Relaxed surfaces of V5Cr2Al5O18 (P-1)

Miller indices refer to the conventional cell with roughly a = 4.9 Å, b = 5.3 Å, c = 21.6 Å, alpha = 96.3°, beta = 90.0°, gamma = 90.0°. A slab's termination, or an adsorbate's site, needn't be the most stable one. Unless it was free, the lattice is the bulk crystal's, which may come from another functional.

A (001) slab (10 Al, 4 Cr, 36 O and 10 V atoms), relaxed in r2SCAN:
60
Lattice="4.8637 0 0 0.0313 5.3391 0 0 0 34.6469" pbc="T T F"
O 3.192 4.438 7.302
O 4.146 1.802 7.354
V 2.58 0.898 7.643
Cr 4.806 3.559 7.805
O 1.488 2.426 8.352
O 0.947 5.153 8.379
Al 0.044 1.278 9.074
Cr 2.448 3.991 9.092
O 3.269 0.464 9.491
O 4.166 3.098 9.551
O 0.747 1.365 10.783
O 1.661 3.964 10.916
V 2.428 0.5 11.27
Al 0.038 3.166 11.259
O 3.423 2.107 11.978
O 3.948 4.611 11.963
V 0.01 0.86 12.657
Al 2.45 3.52 12.658
O 0.825 2.719 12.993
O 1.719 0 13.116
O 3.138 3.577 14.388
O 4.038 0.854 14.503
Al 2.412 0.054 14.837
V 4.849 2.717 14.836
O 1.443 1.472 15.514
O 0.944 4.303 15.541
Al 4.832 0.415 16.239
V 2.426 3.079 16.25
O 3.234 4.958 16.597
O 4.119 2.216 16.705
O 0.689 0.477 17.942
O 1.606 3.075 18.05
Al 4.84 2.278 18.408
V 2.414 4.953 18.397
O 3.366 1.222 19.133
O 3.895 3.73 19.106
Al 2.396 2.64 19.81
V 4.854 5.315 19.811
O 0.77 1.84 20.144
O 1.701 4.456 20.259
O 3.09 2.694 21.531
O 4.015 5.314 21.654
V 4.798 1.834 21.99
Al 2.39 4.513 21.988
O 1.385 0.587 22.669
O 0.892 3.422 22.683
V 2.38 2.194 23.377
Al 4.802 4.866 23.388
O 3.179 4.069 23.731
O 4.062 1.328 23.864
O 0.674 4.935 25.096
O 1.54 2.23 25.156
Al 4.764 1.416 25.573
Cr 2.392 4.042 25.555
O 3.32 0.268 26.295
O 3.893 2.88 26.268
Cr 0.034 4.474 26.842
V 2.229 1.796 27.004
O 0.662 0.892 27.293
O 1.648 3.594 27.345

A (001) slab (10 Al, 4 Cr, 36 O and 10 V atoms), relaxed in r2SCAN:
60
Lattice="4.8637 0 0 0.0313 5.3391 0 0 0 34.8616" pbc="T T F"
O 0.672 0.576 7.369
O 1.501 3.163 7.443
V 2.215 4.937 7.766
Al 0.028 2.272 7.912
O 3.825 3.708 8.317
O 3.312 1.209 8.36
Al 2.383 2.656 9.1
V 4.819 5.313 9.152
O 0.759 1.864 9.566
O 1.687 4.456 9.616
O 3.101 2.7 10.839
O 3.997 5.331 10.969
Al 2.384 4.521 11.322
V 4.783 1.849 11.359
O 1.378 0.593 12.014
O 0.89 3.44 12.034
V 2.377 2.201 12.7
Al 4.814 4.876 12.754
O 3.18 4.073 13.058
O 4.06 1.327 13.2
O 1.543 2.221 14.499
O 0.67 4.952 14.468
Al 4.791 1.403 14.893
Cr 2.379 4.031 14.864
O 3.302 0.261 15.579
O 3.89 2.879 15.568
Cr 4.805 4.474 16.294
V 2.355 1.781 16.357
O 0.627 0.959 16.705
O 1.65 3.654 16.701
O 3.103 1.733 18.16
O 4.127 4.428 18.156
V 2.398 3.606 18.504
Cr 4.812 0.913 18.568
O 0.863 2.508 19.293
O 1.451 5.127 19.282
Cr 2.375 1.356 19.997
Al 4.826 3.984 19.968
O 4.083 0.435 20.393
O 3.211 3.166 20.362
O 0.693 4.061 21.661
O 1.573 1.314 21.804
Al 4.803 0.512 22.107
V 2.376 3.187 22.162
O 3.863 1.948 22.827
O 3.375 4.794 22.847
Al 2.369 0.866 23.539
V 4.834 3.538 23.503
O 0.756 0.057 23.893
O 1.653 2.688 24.022
O 3.066 0.932 25.245
O 3.994 3.524 25.295
V 4.798 0.074 25.71
Al 2.371 2.731 25.762
O 0.929 1.68 26.544
O 1.442 4.178 26.501
Al 4.725 3.115 26.95
V 2.539 0.451 27.096
O 3.252 2.224 27.419
O 4.081 4.811 27.493

A (1-10) slab (30 Al, 12 Cr, 108 O and 30 V atoms), relaxed in r2SCAN:
180
Lattice="7.2434 0 0 -2.0084 21.6078 0 0 0 24.011" pbc="T T F"
O 0.472 1.852 7.333
O 2.458 19.745 7.321
O -0.074 20.912 7.266
O 3.849 5.396 7.393
O -0.111 8.957 7.411
O 4.531 10.221 7.426
O 3.176 12.561 7.37
O 0.573 13.801 7.433
O -0.777 16.133 7.375
O 3.836 17.385 7.374
O 5.129 3.046 7.46
O 1.229 6.633 7.461
V 2.179 1.071 7.7
V 5.364 8.497 7.725
V 4.688 15.679 7.683
Cr 5.944 1.328 7.781
V 2.12 4.964 7.773
V 1.444 12.107 7.753
Al 4.146 19.082 7.809
Cr 0.694 19.194 7.769
Al 5.56 4.71 7.936
Al 1.583 8.324 7.927
Al 4.882 11.901 7.9
Al 0.919 15.494 7.893
O -1.291 18.85 8.218
O 4.411 21.003 8.222
O 0.104 4.517 8.337
O 3.364 8.115 8.326
O 1.882 10.191 8.349
O -0.57 11.706 8.308
O 5.152 13.757 8.332
O 2.697 15.291 8.299
O 1.222 17.358 8.33
O 4.067 0.905 8.367
O 2.5 3.089 8.392
O 5.824 6.571 8.374
V -1.066 20.741 9.023
Cr 2.575 20.696 9.031
Al 4.169 2.725 9.109
Cr 0.637 2.751 9.107
Al 0.276 6.313 9.135
Al 3.579 9.887 9.104
Al -0.393 13.5 9.094
V -0.72 17.148 9.103
Al 2.916 17.08 9.069
V 3.907 6.332 9.184
V -0.05 9.96 9.153
V 3.234 13.515 9.151
O 1.43 0.978 9.547
O 6.088 2.034 9.539
O 4.695 16.405 9.544
O 3.409 18.869 9.504
O 0.787 19.985 9.531
O 4.764 4.45 9.595
O 2.102 5.636 9.624
O 0.786 8.064 9.589
O 5.368 9.204 9.589
O 4.098 11.637 9.565
O 1.435 12.814 9.593
O 0.113 15.251 9.554
O 3.139 9.328 10.846
O -0.8 12.938 10.818
O 2.471 16.522 10.81
O 3.137 21.229 10.841
O 3.754 2.179 10.851
O -0.125 5.741 10.855
O 3.798 14.104 10.941
O -0.198 17.727 10.918
O -1.525 20.114 10.855
O 1.131 3.304 10.976
O 4.462 6.913 10.98
O 0.487 10.523 10.959
V 5.594 1.436 11.331
Cr 1.969 1.508 11.335
Al 1.662 5.048 11.336
Al 4.96 8.666 11.3
Al 0.99 12.256 11.307
V 4.618 12.251 11.333
V 0.66 15.86 11.317
Al 4.296 15.863 11.255
Al 0.307 19.447 11.268
Cr 3.92 19.433 11.307
V 5.283 5.076 11.358
V 1.334 8.659 11.357
O 2.016 19.122 11.93
O 0.472 21.301 11.933
O 3.361 4.783 12.034
O 1.882 6.849 12.048
O -0.605 8.415 12.002
O 5.166 10.494 12.016
O 2.686 11.972 11.995
O 1.214 14.05 12.01
O -1.273 15.616 11.963
O 4.491 17.683 11.977
O 0.136 1.165 12.079
O 5.836 3.344 12.081
Al 0.301 3.018 12.743
Cr 3.931 3.033 12.704
V -0.052 6.606 12.694
Al -0.381 10.209 12.704
V 3.234 10.215 12.678
V -0.725 13.806 12.654
Al 2.892 13.8 12.711
Al -1.054 17.418 12.675
V 2.569 17.389 12.653
Cr -1.361 20.958 12.676
V 2.258 21.03 12.68
Al 3.555 6.603 12.756
O 3.39 15.552 13.031
O -0.523 19.162 13.035
O 0.807 4.739 13.093
O 4.054 8.362 13.07
O 0.121 11.942 13.052
O 4.715 1.237 13.17
O 2.133 2.351 13.156
O 5.38 5.944 13.201
O 1.409 9.528 13.193
O 4.713 13.137 13.165
O 0.734 16.725 13.156
O 4.097 20.287 13.16
O -0.826 9.652 14.418
O 3.754 10.829 14.447
O 2.484 13.262 14.422
O -0.177 14.402 14.422
O -1.494 16.83 14.387
O 3.088 18.016 14.416
O -0.179 2.481 14.48
O 4.443 3.596 14.507
O 3.157 6.061 14.467
O 0.496 7.215 14.457
O 1.764 20.432 14.473
O -0.822 21.488 14.464
V 3.944 16.134 14.827
V 1.328 5.318 14.908
Al 4.935 5.385 14.942
Al 1.002 8.965 14.917
V 4.618 8.95 14.86
V 0.658 12.505 14.858
Al 4.273 12.579 14.907
Al 0.332 16.152 14.876
Cr -0.029 19.714 14.905
Al 3.683 19.741 14.902
V 1.675 1.724 14.988
Cr 5.277 1.77 14.98
O 2.027 15.895 15.637
O 5.351 19.377 15.619
O 3.784 21.561 15.644
O 6.629 5.108 15.681
O 5.155 7.175 15.712
O 2.7 8.709 15.679
O 1.178 10.76 15.703
O 5.97 12.275 15.662
O 4.488 14.351 15.685
O 0.504 17.948 15.674
O 3.441 1.462 15.789
O 1.899 3.616 15.793
Al -0.311 6.972 16.118
Al 2.97 10.564 16.111
Al -0.974 14.142 16.084
Al 2.292 17.756 16.075
Cr -0.086 3.271 16.242
Al 3.706 3.384 16.202
V -1.512 17.502 16.238
Cr 1.908 21.137 16.23
V 3.164 6.787 16.328
V -0.835 10.359 16.258
V 2.488 13.968 16.286
V -1.571 21.395 16.311
O 4.015 5.08 16.637
O 1.386 6.333 16.636
O 0.035 8.664 16.578
O 4.676 9.905 16.642
O 3.321 12.245 16.585
O 0.72 13.508 16.6
O -0.621 15.832 16.55
O 4.003 17.07 16.618
O 2.723 19.42 16.551
O 0.682 1.553 16.745
O 5.393 2.721 16.69
O 0.137 20.614 16.678

A (110) slab (30 Al, 12 Cr, 108 O and 30 V atoms), relaxed in r2SCAN:
180
Lattice="7.2013 0 0 -1.9034 21.6173 0 0 0 24.1127" pbc="T T F"
O 4.447 14.863 7.346
O 0.569 18.384 7.274
O 5.191 19.512 7.337
O 5.689 0.452 7.425
O 5.077 7.668 7.386
O 1.148 11.265 7.396
O 1.974 15.942 7.437
O 3.214 1.597 7.493
O 1.794 4.075 7.474
O 6.517 5.161 7.53
O 2.587 8.763 7.479
O 5.89 12.36 7.481
V 0.193 16.632 7.726
V -0.315 20.094 7.671
V 4.747 5.891 7.821
V 0.813 9.466 7.802
V 4.118 13.086 7.779
Cr 3.46 20.215 7.791
Cr 1.42 2.249 7.896
Al 4.249 9.257 7.918
Al 0.344 12.862 7.924
Al 3.62 16.469 7.884
Al 4.886 2.051 7.953
Al 0.968 5.666 7.975
O 1.148 0.293 8.277
O 3.866 11.016 8.335
O -0.045 14.613 8.338
O 5.452 16.931 8.316
O 3.246 18.228 8.344
O 6.713 2.546 8.423
O 4.509 3.817 8.383
O 2.798 6.15 8.407
O 0.575 7.42 8.383
O 6.075 9.74 8.385
O 2.169 13.334 8.366
O 1.633 20.464 8.39
V 3.007 0.523 9.144
Cr 6.624 0.631 9.142
V 2.759 4.184 9.133
V 2.113 11.359 9.113
Al 5.656 11.387 9.135
Al 1.749 14.989 9.112
V 5.364 14.972 9.114
Cr 1.406 18.558 9.081
Al 5.051 18.564 9.076
Al 6.28 4.195 9.19
Al 2.366 7.797 9.163
V 5.992 7.778 9.162
O 3.449 15.633 9.531
O -0.456 19.23 9.496
O 4.243 20.362 9.524
O 4.801 1.284 9.647
O 4.075 8.436 9.576
O 0.173 12.038 9.599
O 4.809 13.079 9.645
O 0.884 16.717 9.598
O 2.127 2.326 9.675
O 0.795 4.856 9.658
O 5.428 5.889 9.69
O 1.524 9.489 9.66
O 5.12 10.861 10.846
O 1.217 14.5 10.845
O 4.546 18.028 10.803
O 5.737 3.686 10.9
O 1.841 7.287 10.899
O 1.911 19.112 10.915
O 2.438 0.068 10.987
O -0.059 1.194 11.002
O 3.184 4.749 11.034
O -0.695 8.344 11.031
O 2.571 11.949 10.987
O -1.313 15.539 10.981
Al 1.002 9.022 11.348
Al 4.276 12.603 11.321
Al 0.375 16.237 11.304
V 3.985 16.223 11.345
Cr 0.087 19.787 11.324
V 3.666 19.84 11.321
Al 1.632 1.823 11.383
Cr 5.274 1.85 11.429
V 1.29 5.429 11.438
Al 4.887 5.403 11.364
V 4.61 9.041 11.384
V 0.67 12.637 11.383
O 3.867 14.285 12.003
O 2.185 16.61 12.006
O -0.051 17.893 12.024
O 3.432 2.191 12.088
O 1.197 3.473 12.107
O -0.486 5.799 12.109
O 4.495 7.09 12.054
O 2.811 9.402 12.058
O 0.57 10.681 12.054
O -1.113 12.994 12.059
O -1.67 20.133 12.061
O 3.148 21.567 12.052
V 2.711 7.446 12.73
V 5.972 11.042 12.729
V 2.092 14.654 12.674
Al 5.695 14.68 12.748
Cr 5.309 18.234 12.683
Al 1.749 18.26 12.73
V 6.917 0.243 12.791
Cr 3.294 0.296 12.788
Al 3.006 3.846 12.809
V 6.598 3.86 12.768
Al 6.307 7.481 12.791
Al 2.379 11.062 12.765
O 4.694 4.544 13.131
O 0.81 8.134 13.125
O 4.076 11.739 13.082
O 0.198 15.334 13.079
O 3.44 18.889 13.111
O 0.943 20.015 13.126
O 1.47 0.971 13.197
O 1.541 12.796 13.213
O 4.846 16.397 13.213
O 6.036 2.055 13.31
O 2.165 5.583 13.267
O 5.463 9.222 13.267
O 5.155 14.194 14.422
O 1.254 17.757 14.437
O 2.498 3.366 14.514
O 5.773 7.004 14.467
O 3.208 8.046 14.514
O 1.857 10.594 14.453
O -0.694 11.647 14.537
O 2.587 15.227 14.454
O -1.42 18.799 14.466
O 3.837 0.853 14.616
O -0.067 4.45 14.582
O 4.436 21.338 14.589
Al 1.016 12.286 14.949
Al 4.303 15.888 14.922
Cr 1.976 1.525 15.032
Al 5.531 1.52 15.036
Al 1.632 5.094 15.001
V 5.218 5.111 14.998
V 1.268 8.724 14.999
Al 4.926 8.696 14.977
V 4.591 12.305 14.95
V 0.622 15.899 14.979
Cr 3.959 19.452 14.971
V 0.375 19.56 14.969
O 1.212 6.749 15.747
O 4.508 10.344 15.728
O 2.806 12.663 15.729
O 0.584 13.933 15.705
O -1.128 16.266 15.73
O 3.87 17.537 15.69
O -0.155 21.236 15.722
O 0.136 1.855 15.769
O 5.131 3.152 15.797
O 3.426 5.471 15.774
O -0.485 9.067 15.778
O 2.233 19.79 15.836
Al 2.414 14.417 16.137
Al -0.239 3.614 16.229
Al 3.037 7.221 16.189
Al -0.867 10.827 16.194
Cr 1.961 17.834 16.217
Al -1.505 18.032 16.159
V 6.465 6.997 16.333
V 2.568 10.617 16.31
V 5.836 14.192 16.292
Cr 5.219 21.486 16.321
V 3.188 3.451 16.387
V 1.793 21.606 16.441
O 4.693 7.723 16.632
O 0.794 11.32 16.634
O 4.066 14.922 16.583
O 1.587 16.008 16.638
O 0.167 18.486 16.619
O 1.408 4.141 16.676
O 2.234 8.818 16.717
O 5.505 12.415 16.727
O 4.894 19.631 16.688
O 5.392 0.571 16.775
O 2.812 1.7 16.838
O 6.136 5.221 16.767

A (010) slab (20 Al, 8 Cr, 72 O and 20 V atoms), relaxed in r2SCAN:
120
Lattice="4.8637 0 0 0.0864 21.7007 0 0 0 25.3616" pbc="T T F"
O 1.553 5.868 7.428
O 1.676 13.068 7.436
O 3.435 2.258 7.522
O 4.378 19.057 8.139
O 0.747 8.629 8.168
O 4.214 11.845 8.2
O 0.843 15.832 8.192
O 0.769 1.193 8.266
O 4.116 4.753 8.257
V 0.04 6.632 8.371
V 0.193 13.851 8.361
Cr 0.224 21.007 8.45
Al 4.785 3.004 8.525
Al 0.11 10.305 8.661
Al 0.221 17.53 8.676
V 2.459 1.646 8.759
V 2.406 5.292 8.771
V 2.536 12.516 8.809
Cr 2.643 19.666 8.933
O 3.236 21.54 9.008
O 1.6 3.506 9.096
O 3.136 7.214 9.116
Al 2.277 8.807 9.147
O 1.777 10.676 9.143
O 3.255 14.438 9.126
Al 2.378 16.015 9.167
O 1.896 17.838 9.166
O 3.878 9.649 9.902
O 3.923 2.497 10.027
O 4.026 16.878 9.972
O 0.966 6.098 10.053
O 1.1 13.305 10.07
O 1.111 20.431 10.071
O 1.732 1.482 10.83
O 3.199 5.154 10.812
O 3.356 12.384 10.829
O 1.731 8.601 10.864
O 1.873 15.825 10.903
Cr 2.422 3.326 11.031
O 3.473 19.516 10.969
V 2.6 21.403 11.011
Al 2.428 6.868 11.071
V 2.521 10.573 11.131
Al 2.577 14.093 11.086
V 2.647 17.821 11.154
Al 4.845 5.538 11.547
Cr 0.023 1.969 11.649
Al 0.116 12.793 11.584
V 4.873 9.172 11.662
V 0.154 16.389 11.705
Al 0.218 20.005 11.673
O 4.239 0.128 11.836
O 0.69 3.857 11.846
O 4.055 7.344 11.802
O 4.198 14.552 11.825
O 0.773 11.094 11.855
O 0.935 18.313 11.926
O 1.45 6.386 12.548
O 1.604 13.593 12.571
O 3.377 2.811 12.683
O 1.666 20.842 12.679
O 3.439 10.06 12.791
O 3.593 17.268 12.814
O 4.109 5.34 13.436
O 0.718 1.825 13.526
O 0.845 9.101 13.537
O 4.27 12.559 13.507
O 4.354 19.796 13.516
O 0.989 16.309 13.56
Al 4.825 3.648 13.689
V 4.889 7.264 13.657
V 0.17 14.481 13.7
Cr 0.156 21.684 13.713
Al 0.064 10.86 13.778
Al 0.198 18.115 13.815
V 2.397 5.832 14.208
V 2.523 13.08 14.231
Al 2.466 9.56 14.276
Al 2.616 16.785 14.29
Cr 2.621 20.327 14.331
V 2.443 2.249 14.351
O 1.57 4.137 14.393
O 3.225 0.471 14.531
O 3.17 7.828 14.458
O 1.687 11.269 14.532
O 3.312 15.052 14.498
O 1.844 18.499 14.55
O 3.932 3.222 15.29
O 3.943 10.348 15.292
O 4.077 17.555 15.308
O 1.121 21.156 15.335
O 1.017 6.775 15.39
O 1.166 14.004 15.46
O 3.147 5.814 16.196
Al 2.665 7.638 16.195
O 1.788 9.215 16.236
O 3.266 12.977 16.218
Al 2.767 14.847 16.215
O 1.908 16.439 16.246
O 3.444 20.147 16.266
O 1.807 2.113 16.354
Cr 2.4 3.987 16.429
V 2.498 0.306 16.603
V 2.507 11.137 16.553
V 2.638 18.361 16.591
Al 4.822 6.123 16.686
Al 0.069 13.348 16.701
Al 0.258 20.649 16.836
Cr 4.819 2.646 16.912
V 4.85 9.802 17.001
V 0.139 17.021 16.991
O 4.188 0.76 17.096
O 0.927 18.9 17.105
O 0.666 4.596 17.223
O 4.2 7.821 17.169
O 0.829 11.808 17.162
O 4.296 15.024 17.193
O 1.608 21.395 17.84
O 3.367 10.585 17.926
O 3.49 17.785 17.934
